Relaxed structures from a DFT study of Si substituting for Co at the coincidence interface of Si-terminated CoSi2(111) with Ti(0001)

They can include metastable forms and reference structures, such as a clean host or a free molecule. Learned potentials proposed many of the starting structures, and made any amorphous part.

A periodic cell (Co34Si71Ti48), relaxed in r2SCAN with the first 33 atoms held:
153
Lattice="9.3964 3.255 0 -7.5171 6.51 0 0 0 24.5495" pbc="T T T"
Ti -2.582 3.976 19.993
Ti -0.262 5.551 19.993
Ti -2.786 6.772 19.993
Ti 3.938 2.813 20.149
Ti 2.344 4.962 20.149
Ti 5.002 5.268 20.149
Ti 0.181 2.94 20.342
Ti -5.064 4.898 20.342
Ti -0.746 8.461 20.342
Ti 1.876 1.006 20.948
Ti 7.598 4.386 20.948
Ti 1.81 7.652 20.948
Si 1.96 3.298 22.224
Si 5.571 3.313 22.224
Si 3.753 6.433 22.224
Si 0.003 0.008 22.316
Si -1.723 3.297 22.284
Si -3.803 6.368 22.284
Si -0.104 6.634 22.284
Co 3.776 2.086 22.809
Co -1.877 5.433 22.825
Co 1.795 5.466 22.809
Co 5.712 5.491 22.809
Co 0.103 2.148 22.915
Co -5.711 5.361 22.915
Co -0.022 8.79 22.915
Si -3.765 4.341 23.73
Si 0.013 4.343 23.73
Si 3.761 4.348 23.66
Si -1.878 7.614 23.73
Si 1.922 1.044 23.759
Si 7.541 4.407 23.759
Si 1.82 7.592 23.759
Si 3.763 2.159 0.637
Si -1.879 5.426 0.639
Si 1.868 5.427 0.636
Si 5.645 5.435 0.638
Si 0.024 2.174 0.684
Si -5.647 5.402 0.685
Si -0.015 8.699 0.684
Co 1.899 1.075 1.448
Co -3.753 4.336 1.435
Co -0.002 4.346 1.435
Co 3.758 4.338 1.367
Co 7.513 4.36 1.449
Co -1.886 7.59 1.436
Co 1.861 7.58 1.45
Si -1.878 3.265 2.211
Si 1.884 3.255 2.194
Si 5.629 3.256 2.195
Si -3.75 6.497 2.212
Si -0.016 6.503 2.211
Si 3.756 6.498 2.194
Si 1.877 9.761 2.211
Si 1.879 1.069 3.741
Si -3.762 4.323 3.735
Si -0.001 4.331 3.733
Si 3.753 4.331 3.698
Si 7.519 4.333 3.743
Si -1.892 7.588 3.736
Si 1.866 7.583 3.744
Co -1.874 3.245 4.505
Co 1.879 3.24 4.487
Co 5.631 3.253 4.491
Co -3.767 6.487 4.507
Co -0.018 6.5 4.506
Co 3.748 6.492 4.489
Co 1.879 9.749 4.508
Si 3.756 2.155 5.248
Si 1.865 5.407 5.249
Si 0.002 2.151 5.265
Si -5.646 5.403 5.276
Si -1.887 5.409 5.281
Si 5.633 5.415 5.258
Si -0.009 8.671 5.26
Si -1.862 3.232 6.784
Si 1.87 3.226 6.781
Si 5.634 3.246 6.785
Si -3.76 6.491 6.786
Si -0.03 6.49 6.791
Si 3.725 6.481 6.774
Si 1.877 9.733 6.799
Co -0.005 2.138 7.574
Co 3.759 2.131 7.552
Co -5.63 5.393 7.595
Co -1.894 5.394 7.608
Co 1.833 5.398 7.555
Co 5.641 5.436 7.569
Co -0.015 8.654 7.56
Si 3.74 4.319 8.23
Si -3.766 4.326 8.272
Si 7.51 4.308 8.343
Si 1.858 7.562 8.337
Si 1.872 1.082 8.355
Si -0.019 4.277 8.372
Si -1.88 7.582 8.363
Si -0.031 2.11 9.843
Si 3.76 2.141 9.793
Si 1.816 5.374 9.801
Si 5.635 5.367 9.814
Si -5.765 5.499 9.803
Si -1.788 5.461 9.826
Si 0.013 8.647 9.801
Co 3.728 4.336 10.487
Co 1.849 1.086 10.721
Co 7.467 4.266 10.689
Co -1.793 7.539 10.75
Co 1.902 7.584 10.69
Co -0.117 4.211 10.767
Si -3.798 4.465 10.873
Si 1.916 3.276 11.334
Si 5.481 3.264 11.338
Si 0.159 6.314 11.392
Si 1.832 9.745 11.423
Si -2.013 3.076 11.532
Si 3.612 6.312 11.452
Si -3.703 7.171 11.771
Ti -5.433 5.479 12.47
Ti -0.139 8.465 12.483
Ti -1.979 5.447 12.59
Ti -0.077 2.189 12.717
Ti 3.702 4.379 13.237
Ti 6.766 4.407 13.325
Ti 0.873 4.657 13.376
Ti 2.071 7.022 13.394
Ti 2.316 1.738 13.477
Ti 5.427 6.677 13.466
Ti 4.97 1.993 13.617
Ti 1.838 9.511 14.186
Ti -1.798 3.97 15.149
Ti -0.365 6.384 15.141
Ti -3.198 6.345 15.193
Ti -5.253 4.689 15.382
Ti 6.657 2.429 15.496
Ti 0.625 3.055 15.476
Ti 3.263 2.986 15.63
Ti 5.252 4.773 15.595
Ti 2.59 5.728 15.58
Ti -1.407 1.315 15.867
Ti 1.677 0.756 15.992
Ti 1.735 8.505 16.461
Ti -3.65 3.429 17.409
Ti 0.931 4.882 17.507
Ti -2.738 8.146 17.468
Ti -1.797 5.472 17.611
Ti 3.703 4.341 17.918
Ti -4.606 6.059 17.934
Ti -1.036 2.744 17.994
Ti 0.118 7.485 18.02
Ti 6.595 3.793 18.171
Ti 2.974 6.962 18.173
Ti 1.932 2.189 18.268
Ti 0.003 0.042 18.989

A periodic cell (Co34Si71Ti48), relaxed in r2SCAN with the first 33 atoms held:
153
Lattice="9.3964 3.255 0 -7.5171 6.51 0 0 0 24.5495" pbc="T T T"
Ti -2.582 3.976 19.993
Ti -0.262 5.551 19.993
Ti -2.786 6.772 19.993
Ti 3.938 2.813 20.149
Ti 2.344 4.962 20.149
Ti 5.002 5.268 20.149
Ti 0.181 2.94 20.342
Ti -5.064 4.898 20.342
Ti -0.746 8.461 20.342
Ti 1.876 1.006 20.948
Ti 7.598 4.386 20.948
Ti 1.81 7.652 20.948
Si 1.96 3.298 22.224
Si 5.571 3.313 22.224
Si 3.753 6.433 22.224
Si 0.003 0.008 22.316
Si -1.723 3.297 22.284
Si -3.803 6.368 22.284
Si -0.104 6.634 22.284
Co 3.776 2.086 22.809
Co -1.877 5.433 22.825
Co 1.795 5.466 22.809
Co 5.712 5.491 22.809
Co 0.103 2.148 22.915
Co -5.711 5.361 22.915
Co -0.022 8.79 22.915
Si -3.765 4.341 23.73
Si 0.013 4.343 23.73
Si 3.761 4.348 23.66
Si -1.878 7.614 23.73
Si 1.922 1.044 23.759
Si 7.541 4.407 23.759
Si 1.82 7.592 23.759
Si 3.762 2.176 0.633
Si -1.88 5.44 0.636
Si 1.865 5.442 0.634
Si 5.643 5.451 0.636
Si 0.022 2.19 0.683
Si -5.648 5.418 0.68
Si -0.015 8.715 0.682
Co 1.898 1.095 1.443
Co -3.755 4.354 1.434
Co -0.005 4.363 1.433
Co 3.754 4.357 1.363
Co 7.511 4.379 1.446
Co -1.886 7.609 1.432
Co 1.86 7.597 1.445
Si -0.003 0.018 2.197
Si -1.881 3.287 2.211
Si 1.881 3.276 2.192
Si 5.625 3.279 2.187
Si -3.752 6.518 2.201
Si -0.016 6.524 2.203
Si 3.754 6.519 2.189
Si 1.876 1.111 3.732
Si -3.764 4.365 3.732
Si -0.008 4.374 3.73
Si 3.743 4.366 3.692
Si 7.51 4.379 3.738
Si -1.892 7.633 3.728
Si 1.87 7.625 3.735
Co -0.006 0.034 4.486
Co -1.882 3.289 4.508
Co 1.868 3.279 4.486
Co 5.621 3.298 4.479
Co -3.765 6.537 4.492
Co -0.015 6.548 4.493
Co 3.749 6.528 4.484
Si 3.748 2.2 5.244
Si -5.645 5.448 5.238
Si 1.863 5.449 5.235
Si -0.014 8.72 5.237
Si -0.008 2.199 5.267
Si -1.888 5.462 5.263
Si 5.628 5.461 5.263
Si 0.006 0.03 6.767
Si -1.886 3.329 6.786
Si 1.854 3.276 6.778
Si 5.605 3.311 6.764
Si -3.766 6.547 6.779
Si 3.737 6.541 6.778
Si -0.026 6.564 6.777
Co 1.827 5.445 7.531
Co -5.639 5.459 7.535
Co -0.023 8.746 7.531
Co -0.032 2.195 7.586
Co 3.749 2.202 7.551
Co -1.891 5.489 7.576
Co 5.643 5.496 7.584
Si 3.733 4.393 8.238
Si 7.491 4.377 8.248
Si 1.874 1.105 8.33
Si 1.879 7.625 8.274
Si -3.762 4.423 8.369
Si -0.049 4.372 8.366
Si -1.89 7.649 8.353
Si 0.024 8.622 9.732
Si 0.058 2.212 9.799
Si 3.749 2.235 9.795
Si 1.798 5.447 9.789
Si -5.652 5.466 9.794
Si -1.888 5.506 9.841
Si 5.565 5.577 9.841
Co 3.706 4.443 10.5
Co 1.851 7.609 10.569
Co 1.85 1.121 10.686
Co -3.764 4.505 10.749
Co -1.792 7.683 10.734
Co -0.151 4.282 10.757
Si 7.483 4.329 10.82
Si 1.89 3.358 11.29
Si 3.746 6.598 11.321
Si -3.708 6.773 11.289
Si 0.142 6.418 11.378
Si 5.298 3.306 11.514
Si -2.142 3.382 11.675
Si -7.021 6.181 11.775
Ti -0.193 2.143 12.444
Ti -0.049 8.735 12.357
Ti -1.87 5.679 12.743
Ti 3.636 4.421 13.208
Ti -4.828 5.617 13.185
Ti 2.224 1.7 13.274
Ti 2.098 7.1 13.268
Ti 6.704 4.528 13.418
Ti 0.855 4.632 13.351
Ti 4.83 1.767 13.537
Ti 5.275 6.639 13.473
Ti 1.921 9.621 14.188
Ti -1.842 3.909 15.097
Ti -0.328 6.333 15.167
Ti 6.643 2.408 15.388
Ti 0.576 2.889 15.355
Ti -3.104 6.287 15.384
Ti 2.528 5.702 15.516
Ti 3.222 2.985 15.552
Ti -5.209 4.545 15.678
Ti 5.222 4.753 15.655
Ti 1.887 0.683 15.912
Ti -1.432 1.257 15.92
Ti 1.726 8.523 16.448
Ti 0.885 4.784 17.443
Ti 4.754 1.689 17.482
Ti -3.658 3.346 17.526
Ti -1.817 5.371 17.688
Ti 3.668 4.346 17.891
Ti -1.07 2.696 18.038
Ti 0.039 7.439 17.953
Ti -4.646 6.045 18.058
Ti 1.918 2.176 18.223
Ti 6.57 3.752 18.17
Ti 2.891 6.967 18.187
Ti -0.018 0.046 18.997

A periodic cell (Co35Si70Ti48), relaxed in r2SCAN with the first 33 atoms held:
153
Lattice="9.3964 3.255 0 -7.5171 6.51 0 0 0 24.5495" pbc="T T T"
Ti -2.582 3.976 19.993
Ti -0.262 5.551 19.993
Ti -2.786 6.772 19.993
Ti 3.938 2.813 20.149
Ti 2.344 4.962 20.149
Ti 5.002 5.268 20.149
Ti 0.181 2.94 20.342
Ti -5.064 4.898 20.342
Ti -0.746 8.461 20.342
Ti 1.876 1.006 20.948
Ti 7.598 4.386 20.948
Ti 1.81 7.652 20.948
Si 1.96 3.298 22.224
Si 5.571 3.313 22.224
Si 3.753 6.433 22.224
Si 0.003 0.008 22.316
Si -1.723 3.297 22.284
Si -3.803 6.368 22.284
Si -0.104 6.634 22.284
Co 3.776 2.086 22.809
Co -1.877 5.433 22.825
Co 1.795 5.466 22.809
Co 5.712 5.491 22.809
Co 0.103 2.148 22.915
Co -5.711 5.361 22.915
Co -0.022 8.79 22.915
Si -3.765 4.341 23.73
Si 0.013 4.343 23.73
Si 3.761 4.348 23.66
Si -1.878 7.614 23.73
Si 1.922 1.044 23.759
Si 7.541 4.407 23.759
Si 1.82 7.592 23.759
Si 3.765 2.166 0.639
Si -1.878 5.432 0.641
Si 1.869 5.433 0.64
Si 5.647 5.442 0.641
Si 0.025 2.181 0.687
Si -5.644 5.41 0.687
Si -0.013 8.705 0.687
Co -3.751 4.344 1.442
Co 3.76 4.346 1.373
Co 0 4.353 1.441
Co -1.883 7.598 1.441
Co 1.902 1.084 1.452
Co 7.515 4.367 1.454
Co 1.864 7.586 1.454
Si 0.002 0.005 2.215
Si -1.876 3.273 2.222
Si 1.887 3.264 2.204
Si 5.631 3.266 2.205
Si -3.748 6.506 2.22
Si -0.012 6.512 2.219
Si 3.759 6.507 2.205
Si 1.882 1.088 3.749
Si -3.759 4.341 3.746
Si 0.002 4.349 3.745
Si 3.757 4.347 3.709
Si -1.885 7.605 3.745
Si 7.519 4.351 3.751
Si 1.873 7.601 3.751
Co 0.001 0.005 4.511
Co -1.875 3.26 4.521
Co 1.883 3.259 4.503
Co 5.634 3.268 4.505
Co -3.761 6.508 4.517
Co -0.007 6.519 4.515
Co 3.753 6.51 4.505
Si 0.003 2.172 5.278
Si 3.76 2.172 5.271
Si -5.641 5.424 5.279
Si -1.882 5.428 5.285
Si 1.874 5.425 5.272
Si 5.635 5.433 5.278
Si -0.003 8.689 5.273
Si 0.001 0.003 6.808
Si -1.878 3.265 6.816
Si 1.877 3.252 6.805
Si 5.636 3.27 6.806
Si -3.757 6.506 6.811
Si -0.015 6.516 6.809
Si 3.745 6.513 6.805
Co -0.004 2.17 7.582
Co 3.765 2.159 7.577
Co -5.636 5.425 7.583
Co -1.882 5.428 7.595
Co 1.848 5.424 7.579
Co 5.638 5.452 7.59
Co -0.003 8.685 7.573
Si 3.751 4.345 8.277
Si 1.871 1.09 8.368
Si -0.024 4.323 8.393
Si 7.508 4.344 8.368
Si -3.762 4.366 8.401
Si -1.866 7.592 8.378
Si 1.882 7.597 8.362
Si -0.032 2.146 9.848
Si 3.768 2.157 9.832
Si 1.85 5.411 9.833
Si -5.644 5.452 9.838
Si 0.032 8.681 9.813
Si -1.886 5.422 9.857
Si 5.639 5.469 9.853
Co 3.738 4.347 10.563
Co 1.845 1.105 10.715
Co 7.498 4.306 10.711
Co -1.786 7.571 10.737
Co 1.912 7.607 10.709
Co -0.092 4.258 10.763
Co -3.773 4.451 10.782
Si 1.901 3.293 11.317
Si 5.544 3.291 11.293
Si 0.141 6.355 11.348
Si 3.778 6.452 11.335
Si -2.065 3.202 11.438
Si 9.383 3.256 11.43
Si -3.704 6.729 11.402
Ti -0.147 8.492 12.495
Ti -5.446 5.446 12.584
Ti -0.109 2.278 12.68
Ti -1.865 5.478 12.735
Ti 3.734 4.413 13.216
Ti 2.339 1.618 13.314
Ti 6.79 4.428 13.306
Ti 2.073 6.991 13.325
Ti 4.92 1.831 13.438
Ti 0.919 4.654 13.385
Ti -3.918 3.414 13.452
Ti 1.821 9.525 14.171
Ti -1.757 3.939 15.176
Ti -3.147 6.31 15.245
Ti -0.34 6.368 15.152
Ti 6.616 2.421 15.426
Ti -5.237 4.644 15.41
Ti 3.293 2.944 15.522
Ti 0.669 2.989 15.452
Ti 2.606 5.695 15.541
Ti 5.259 4.779 15.59
Ti 1.775 0.712 15.892
Ti -1.404 1.297 15.862
Ti 1.724 8.514 16.444
Ti -3.647 3.41 17.424
Ti 0.921 4.87 17.474
Ti -2.754 8.156 17.468
Ti -1.793 5.439 17.655
Ti 3.69 4.314 17.887
Ti -1.049 2.725 18.008
Ti -4.608 6.041 17.956
Ti 0.097 7.481 18
Ti 1.927 2.173 18.217
Ti 6.586 3.775 18.157
Ti 2.965 6.958 18.151
Ti -0.005 0.036 18.986

A periodic cell (Co34Si71Ti48), relaxed in r2SCAN with the first 33 atoms held:
153
Lattice="9.3964 3.255 0 -7.5171 6.51 0 0 0 24.5495" pbc="T T T"
Ti -2.582 3.976 19.993
Ti -0.262 5.551 19.993
Ti -2.786 6.772 19.993
Ti 3.938 2.813 20.149
Ti 2.344 4.962 20.149
Ti 5.002 5.268 20.149
Ti 0.181 2.94 20.342
Ti -5.064 4.898 20.342
Ti -0.746 8.461 20.342
Ti 1.876 1.006 20.948
Ti 7.598 4.386 20.948
Ti 1.81 7.652 20.948
Si 1.96 3.298 22.224
Si 5.571 3.313 22.224
Si 3.753 6.433 22.224
Si 0.003 0.008 22.316
Si -1.723 3.297 22.284
Si -3.803 6.368 22.284
Si -0.104 6.634 22.284
Co 3.776 2.086 22.809
Co -1.877 5.433 22.825
Co 1.795 5.466 22.809
Co 5.712 5.491 22.809
Co 0.103 2.148 22.915
Co -5.711 5.361 22.915
Co -0.022 8.79 22.915
Si -3.765 4.341 23.73
Si 0.013 4.343 23.73
Si 3.761 4.348 23.66
Si -1.878 7.614 23.73
Si 1.922 1.044 23.759
Si 7.541 4.407 23.759
Si 1.82 7.592 23.759
Si 3.767 2.166 0.637
Si -1.876 5.432 0.638
Si 1.87 5.434 0.638
Si 5.649 5.442 0.638
Si 0.028 2.181 0.684
Si -5.644 5.41 0.684
Si -0.011 8.707 0.684
Co 1.904 1.083 1.449
Co -3.749 4.345 1.436
Co 3.761 4.347 1.367
Co 0.002 4.354 1.436
Co 7.518 4.37 1.449
Co -1.881 7.598 1.437
Co 1.864 7.588 1.449
Si 0.003 0.006 2.209
Si -1.874 3.276 2.213
Si 1.889 3.264 2.193
Si 5.634 3.267 2.193
Si -3.745 6.506 2.212
Si -0.011 6.512 2.213
Si 3.76 6.509 2.193
Si 1.886 1.088 3.742
Si -3.754 4.345 3.737
Si 3.763 4.349 3.702
Si 0.007 4.35 3.737
Si 7.526 4.354 3.742
Si -1.878 7.605 3.737
Si 1.877 7.605 3.743
Co 0.004 0.008 4.504
Co -1.87 3.266 4.508
Co 1.89 3.258 4.487
Co 5.643 3.27 4.487
Co -3.755 6.511 4.507
Co -0.001 6.52 4.509
Co 3.756 6.514 4.488
Si 0.006 2.176 5.265
Si 3.769 2.174 5.254
Si -5.636 5.431 5.265
Si -1.875 5.432 5.278
Si 1.879 5.426 5.255
Si 5.64 5.438 5.255
Si 0.004 8.689 5.265
Si 0.006 0.009 6.796
Si 1.869 3.241 6.777
Si -1.87 3.274 6.795
Si 5.671 3.261 6.777
Si -3.746 6.511 6.795
Si -0.006 6.516 6.795
Si 3.752 6.543 6.777
Co -0.003 2.176 7.574
Co 3.784 2.165 7.562
Co -5.632 5.441 7.574
Co -1.875 5.433 7.593
Co 1.862 5.422 7.564
Co 5.644 5.457 7.563
Co 0.012 8.683 7.575
Si 3.763 4.348 8.139
Si 1.872 1.1 8.344
Si 7.522 4.335 8.345
Si 1.895 7.61 8.346
Si -0.031 4.322 8.371
Si -3.76 4.391 8.371
Si -1.834 7.587 8.371
Si 3.81 2.037 9.782
Si -0.031 2.163 9.836
Si -5.628 5.472 9.836
Si 1.738 5.465 9.784
Si 5.744 5.544 9.783
Si 0.037 8.664 9.837
Si -1.874 5.433 9.868
Si 3.764 4.347 10.567
Co 1.875 1.153 10.692
Co 7.476 4.31 10.693
Co 1.942 7.58 10.693
Co -0.055 4.28 10.768
Co -3.783 4.433 10.766
Co -1.785 7.587 10.767
Si 0.005 0.007 11.357
Si -2.067 3.211 11.444
Si 0.145 6.379 11.444
Si -3.703 6.71 11.439
Si 5.62 3.248 11.453
Si 1.883 3.292 11.455
Si 3.791 6.504 11.453
Ti -0.148 2.264 12.64
Ti -5.479 5.522 12.638
Ti 0.007 8.514 12.644
Ti -1.876 5.433 12.757
Ti 3.763 4.347 13.232
Ti 2.313 1.634 13.402
Ti 6.836 4.451 13.4
Ti 2.14 6.959 13.397
Ti 4.962 1.738 13.456
Ti 0.905 4.613 13.461
Ti 5.419 6.69 13.462
Ti 0.011 0.008 14.159
Ti -1.851 3.818 15.2
Ti -3.292 6.221 15.198
Ti -0.494 6.266 15.195
Ti 6.573 2.345 15.465
Ti 0.617 2.912 15.466
Ti 4.09 7.789 15.466
Ti 3.31 2.814 15.577
Ti 5.314 4.724 15.581
Ti 2.661 5.506 15.579
Ti 1.6 0.62 16.092
Ti 8.065 4.345 16.08
Ti 1.607 8.073 16.078
Ti -3.718 3.338 17.471
Ti 0.857 4.891 17.466
Ti -2.771 8.079 17.471
Ti -1.876 5.436 17.648
Ti 3.761 4.348 17.913
Ti -1.052 2.738 17.987
Ti -4.623 6.069 17.988
Ti 0.046 7.497 17.987
Ti 1.91 2.242 18.204
Ti 6.515 3.803 18.205
Ti 2.86 7.01 18.204
Ti 0.001 0.009 18.881

A slab (Co34Si71Ti48, net moment 12.7 μB), relaxed in r2SCAN with the first 33 atoms held:
153
Lattice="9.3964 3.255 0 -7.5171 6.51 0 0 0 35.7" pbc="T T F"
Ti -2.58 3.977 13.349
Ti -0.26 5.552 13.349
Ti -2.784 6.773 13.349
Ti 3.94 2.814 13.506
Ti 2.346 4.963 13.506
Ti 5.004 5.27 13.506
Ti 0.183 2.941 13.698
Ti -5.062 4.899 13.698
Ti -0.744 8.462 13.698
Ti 1.878 1.007 14.305
Ti 7.6 4.387 14.305
Ti 1.812 7.653 14.305
Si -1.721 3.299 15.64
Si 1.962 3.299 15.58
Si 5.573 3.314 15.58
Si -3.801 6.369 15.64
Si 3.755 6.434 15.58
Si -0.102 6.635 15.64
Si 0.005 0.009 15.672
Co 3.778 2.088 16.165
Co -1.875 5.434 16.181
Co 1.797 5.467 16.165
Co 5.714 5.493 16.165
Co 0.105 2.149 16.272
Co -5.709 5.362 16.272
Co -0.02 8.791 16.272
Si 3.763 4.349 17.016
Si 1.924 1.046 17.115
Si -3.763 4.343 17.086
Si 0.015 4.344 17.086
Si 7.544 4.408 17.115
Si -1.876 7.615 17.086
Si 1.822 7.593 17.115
Ti 1.908 2.075 6.327
Ti -2.064 5.407 6.307
Ti -0.948 2.774 6.382
Ti 6.474 3.791 6.358
Ti 3.686 4.359 6.398
Ti 2.852 7.139 6.362
Ti -0.105 7.582 6.36
Si -4.735 5.944 6.51
Ti 0.941 4.904 6.721
Ti -3.814 3.342 6.805
Ti -7.441 6.467 6.78
Ti -2.962 8.066 6.776
Ti 7.897 4.477 8.597
Ti 1.408 7.827 8.629
Ti 1.863 0.69 8.711
Ti 6.388 2.233 8.743
Ti 0.568 3.002 8.726
Ti -0.565 6.049 8.663
Ti 3.255 2.912 8.769
Ti -2.019 3.828 8.765
Ti 5.253 4.701 8.761
Ti 2.69 5.534 8.771
Ti -3.209 6.239 8.772
Ti 4.099 7.801 8.836
Ti 1.864 9.746 10.334
Ti 4.738 1.669 10.878
Ti 0.902 4.751 10.869
Ti 5.496 6.594 10.899
Ti 3.739 4.357 11.15
Ti -1.899 5.418 11.129
Ti 0.041 7.537 11.231
Ti -1.041 2.617 11.26
Ti -4.74 6.07 11.303
Ti 1.887 2.143 11.424
Ti 6.577 3.819 11.363
Ti 2.718 7.092 11.432
Ti 9.378 3.264 12.579
Si 3.769 2.167 18.545
Si -1.874 5.435 18.546
Si 1.872 5.436 18.545
Si 5.652 5.445 18.545
Si 0.028 2.182 18.591
Si -5.643 5.413 18.591
Si -0.008 8.708 18.591
Co -3.748 4.348 19.346
Co 3.766 4.348 19.279
Co 0.003 4.356 19.348
Co 1.904 1.085 19.362
Co 7.518 4.37 19.364
Co -1.878 7.6 19.35
Co 1.867 7.589 19.363
Si 0.005 0.007 20.121
Si -1.872 3.276 20.125
Si 1.891 3.267 20.105
Si 5.637 3.267 20.114
Si -3.743 6.51 20.126
Si -0.007 6.514 20.133
Si 3.764 6.51 20.107
Si 3.765 4.351 21.617
Si 1.888 1.093 21.66
Si -3.752 4.347 21.651
Si 0.008 4.352 21.654
Si 7.529 4.354 21.665
Si -1.879 7.61 21.659
Si 1.879 7.6 21.664
Co 0.011 0.004 22.421
Co -1.87 3.268 22.422
Co 1.891 3.266 22.4
Co 5.641 3.275 22.416
Co -3.756 6.514 22.423
Co -0.005 6.52 22.433
Co 3.764 6.513 22.405
Si 0.011 2.177 23.175
Si 3.766 2.18 23.17
Si -5.634 5.425 23.188
Si -1.878 5.433 23.192
Si 1.881 5.432 23.172
Si 5.643 5.437 23.183
Si 0.001 8.693 23.179
Si -1.87 3.255 24.709
Si 1.885 3.264 24.707
Si 5.642 3.279 24.724
Si -7.498 6.509 24.725
Si -3.747 6.524 24.71
Si -0.012 6.51 24.734
Si 3.754 6.518 24.698
Co 0.006 2.178 25.476
Co 3.764 2.177 25.473
Co -5.608 5.423 25.502
Co -1.894 5.412 25.508
Co 1.884 5.433 25.474
Co 5.635 5.457 25.497
Co 0.004 8.689 25.474
Si 3.76 4.338 26.248
Si 7.519 4.339 26.249
Si -1.865 7.602 26.25
Si 1.88 1.098 26.25
Si -3.755 4.343 26.27
Si 0.015 4.346 26.252
Si 1.88 7.609 26.251
Si 0.017 2.167 27.769
Si 3.766 2.189 27.768
Si -5.592 5.425 27.782
Si -1.903 5.398 27.787
Si 1.872 5.428 27.768
Si 5.629 5.476 27.782
Si 0.006 8.687 27.776
Co 1.884 1.061 28.546
Co -0.018 4.362 28.547
Co 3.791 4.359 28.542
Co 7.459 4.366 28.543
Co -1.859 7.536 28.544
Co 1.934 7.647 28.546
Si -0.055 0.054 29.184
Si -1.766 3.196 29.201
Si 5.634 3.187 29.177
Si 1.885 3.261 29.186
Si 0.075 6.547 29.181
Si 3.651 6.452 29.204
Si -3.751 6.644 29.204

A slab (Co34Si71Ti48, net moment 16.5 μB), relaxed in r2SCAN with the first 33 atoms held:
153
Lattice="9.3964 3.255 0 -7.5171 6.51 0 0 0 35.7" pbc="T T F"
Ti -2.58 3.977 13.349
Ti -0.26 5.552 13.349
Ti -2.784 6.773 13.349
Ti 3.94 2.814 13.506
Ti 2.346 4.963 13.506
Ti 5.004 5.27 13.506
Ti 0.183 2.941 13.698
Ti -5.062 4.899 13.698
Ti -0.744 8.462 13.698
Ti 1.878 1.007 14.305
Ti 7.6 4.387 14.305
Ti 1.812 7.653 14.305
Si -1.721 3.299 15.64
Si 1.962 3.299 15.58
Si 5.573 3.314 15.58
Si -3.801 6.369 15.64
Si 3.755 6.434 15.58
Si -0.102 6.635 15.64
Si 0.005 0.009 15.672
Co 3.778 2.088 16.165
Co -1.875 5.434 16.181
Co 1.797 5.467 16.165
Co 5.714 5.493 16.165
Co 0.105 2.149 16.272
Co -5.709 5.362 16.272
Co -0.02 8.791 16.272
Si 3.763 4.349 17.016
Si 1.924 1.046 17.115
Si -3.763 4.343 17.086
Si 0.015 4.344 17.086
Si 7.544 4.408 17.115
Si -1.876 7.615 17.086
Si 1.822 7.593 17.115
Ti 4.74 1.665 6.499
Ti 3.757 4.343 6.507
Ti 0.944 4.83 6.499
Ti -1.885 5.43 6.534
Ti 5.581 6.537 6.502
Ti 1.873 2.104 6.631
Ti -0.961 2.661 6.591
Ti 6.638 3.836 6.626
Ti -4.747 6.017 6.593
Ti 2.757 7.094 6.624
Ti 0.056 7.614 6.586
Ti -0.003 0.007 6.835
Ti -2.214 3.782 8.728
Ti 2.525 5.453 8.75
Ti -0.29 5.967 8.724
Ti -3.148 6.54 8.727
Ti 6.258 2.171 8.758
Ti 3.41 2.722 8.753
Ti 0.622 3.264 8.764
Ti -5.013 4.343 8.764
Ti 5.332 4.855 8.751
Ti 1.543 0.583 9.034
Ti 8.116 4.312 9.03
Ti 1.6 8.136 9.021
Ti 4.792 1.744 11.082
Ti 3.762 4.349 11.1
Ti 0.989 4.76 11.081
Ti -1.878 5.434 11.13
Ti 5.499 6.544 11.082
Ti -0.972 2.745 11.266
Ti -4.659 5.996 11.267
Ti -0.001 7.562 11.266
Ti 1.92 2.115 11.479
Ti 6.619 3.873 11.481
Ti 2.743 7.065 11.478
Ti 0.004 0.012 12.13
Si 3.77 2.165 18.546
Si -1.872 5.435 18.549
Si 1.873 5.434 18.546
Si 5.652 5.442 18.548
Si 0.029 2.181 18.591
Si -5.645 5.413 18.594
Si -0.007 8.708 18.591
Co -3.748 4.347 19.345
Co 3.766 4.346 19.278
Co 0.005 4.356 19.348
Co -1.876 7.601 19.349
Co 1.904 1.085 19.361
Co 7.519 4.369 19.363
Co 1.866 7.587 19.362
Si 0.004 0.006 20.121
Si -1.871 3.276 20.117
Si 1.892 3.267 20.104
Si 5.638 3.267 20.112
Si -3.743 6.511 20.118
Si -0.008 6.514 20.131
Si 3.763 6.508 20.1
Si 3.765 4.35 21.615
Si 1.89 1.091 21.66
Si -3.751 4.345 21.654
Si 0.008 4.35 21.654
Si 7.531 4.351 21.664
Si -1.877 7.61 21.658
Si 1.879 7.598 21.664
Co -1.87 3.266 22.414
Co 1.892 3.265 22.401
Co 5.641 3.275 22.414
Co -7.503 6.512 22.421
Co -3.754 6.512 22.413
Co -0.005 6.518 22.432
Co 3.766 6.511 22.397
Si 0.012 2.175 23.176
Si 3.767 2.177 23.172
Si -5.632 5.424 23.194
Si -1.876 5.431 23.199
Si 1.884 5.431 23.173
Si 5.644 5.435 23.191
Si 0.003 8.692 23.181
Si -1.865 3.256 24.701
Si 1.887 3.263 24.705
Si 5.645 3.279 24.723
Si -7.497 6.508 24.724
Si -3.749 6.526 24.701
Si -0.008 6.511 24.732
Si 3.755 6.514 24.69
Co 0.003 2.18 25.475
Co 3.765 2.172 25.474
Co -5.606 5.416 25.508
Co -1.897 5.415 25.514
Co 1.891 5.434 25.474
Co 5.641 5.462 25.507
Co 0.005 8.688 25.474
Si -3.753 4.346 26.244
Si 1.883 1.1 26.254
Si 0.016 4.345 26.256
Si 3.758 4.339 26.252
Si 7.528 4.339 26.258
Si -1.868 7.611 26.26
Si 1.875 7.603 26.26
Si 0.021 2.171 27.757
Si 3.765 2.188 27.757
Si 1.878 5.424 27.757
Si 5.635 5.373 27.766
Si -5.674 5.467 27.765
Si -1.816 5.451 27.77
Si 0.008 8.686 27.781
Co 1.878 1.078 28.558
Co 3.781 4.343 28.555
Co 0.004 4.362 28.558
Co 7.49 4.362 28.561
Co -1.866 7.564 28.563
Co 1.918 7.626 28.564
Si -3.751 4.345 28.972
Si -0.04 0.038 29.187
Si 5.644 3.208 29.185
Si 1.887 3.261 29.19
Si 0.057 6.544 29.187
Si -1.693 3.167 29.333
Si 3.596 6.409 29.334
Si -3.757 6.717 29.333
